Relaxed point defects in Cd2Zn2PBrS2 (P2221)

Each is one defect in a periodic cell, named by the atoms that it adds and removes. Nearby atoms may have rearranged, and its site needn't be the most stable one. Unless it was free, the lattice is the bulk crystal's, which may come from another functional.

One Cd vacancy (Br8Cd15P8S16Zn16), relaxed in r2SCANh:
63
Lattice="0 0 11.4938 0 11.7551 0 -11.3962 0 -5.7469" pbc="T T T"
S -11.382 7.373 -4.271
Zn -10.096 3.155 -3.039
Cd -6.823 11.677 -3.01
Cd -7.101 5.872 -2.882
Zn -10.024 8.647 -2.738
Br -8.547 1.712 -1.471
P -5.738 10.065 -1.483
Br -2.869 1.719 -1.414
S -11.395 4.334 -1.423
S -5.688 4.328 -1.435
S -8.519 7.38 -1.434
S -2.843 7.399 -1.434
P -11.334 10.026 -1.449
Zn -6.966 8.638 -0.175
Zn -1.291 8.557 -0.073
Cd -10.364 0 0
Cd -4.773 0 0
Cd -9.958 5.878 0
Cd -4.274 5.878 0
Zn -1.291 3.198 0.073
Zn -6.966 3.117 0.175
P -11.334 1.729 1.449
P -0.067 1.805 1.429
S -8.519 4.375 1.434
S -2.843 4.356 1.434
S -11.395 7.421 1.423
S -5.688 7.427 1.435
Br -2.869 10.037 1.414
P -5.738 1.69 1.483
Br -8.547 10.043 1.471
Zn -10.024 3.108 2.738
Zn -4.403 3.095 2.708
Cd -0.86 11.59 2.672
Cd -7.101 5.884 2.882
Cd -1.449 5.872 2.912
Cd -6.823 0.078 3.01
Zn -10.096 8.6 3.039
Zn -4.457 8.657 3.06
Br -2.738 1.664 4.232
S -5.681 4.327 4.302
S -11.382 4.382 4.271
S -8.522 7.405 4.318
S -2.863 7.423 4.321
P -5.698 10.085 4.345
Br -8.684 1.696 4.431
Zn -6.998 8.699 5.637
Zn -1.283 8.667 5.57
Cd -4.547 0 5.747
Cd -9.943 5.878 5.747
Cd -4.279 5.878 5.747
Zn -6.998 3.056 5.857
Zn -1.283 3.088 5.924
P -5.698 1.67 7.149
Br -8.684 10.059 7.062
S -2.863 4.332 7.173
S -8.522 4.35 7.176
S -5.681 7.428 7.191
Br -2.738 10.091 7.262
Zn -4.457 3.098 8.434
Cd -1.449 5.883 8.582
Cd -0.86 0.165 8.821
Zn -4.403 8.66 8.786
P -0.067 9.95 10.064
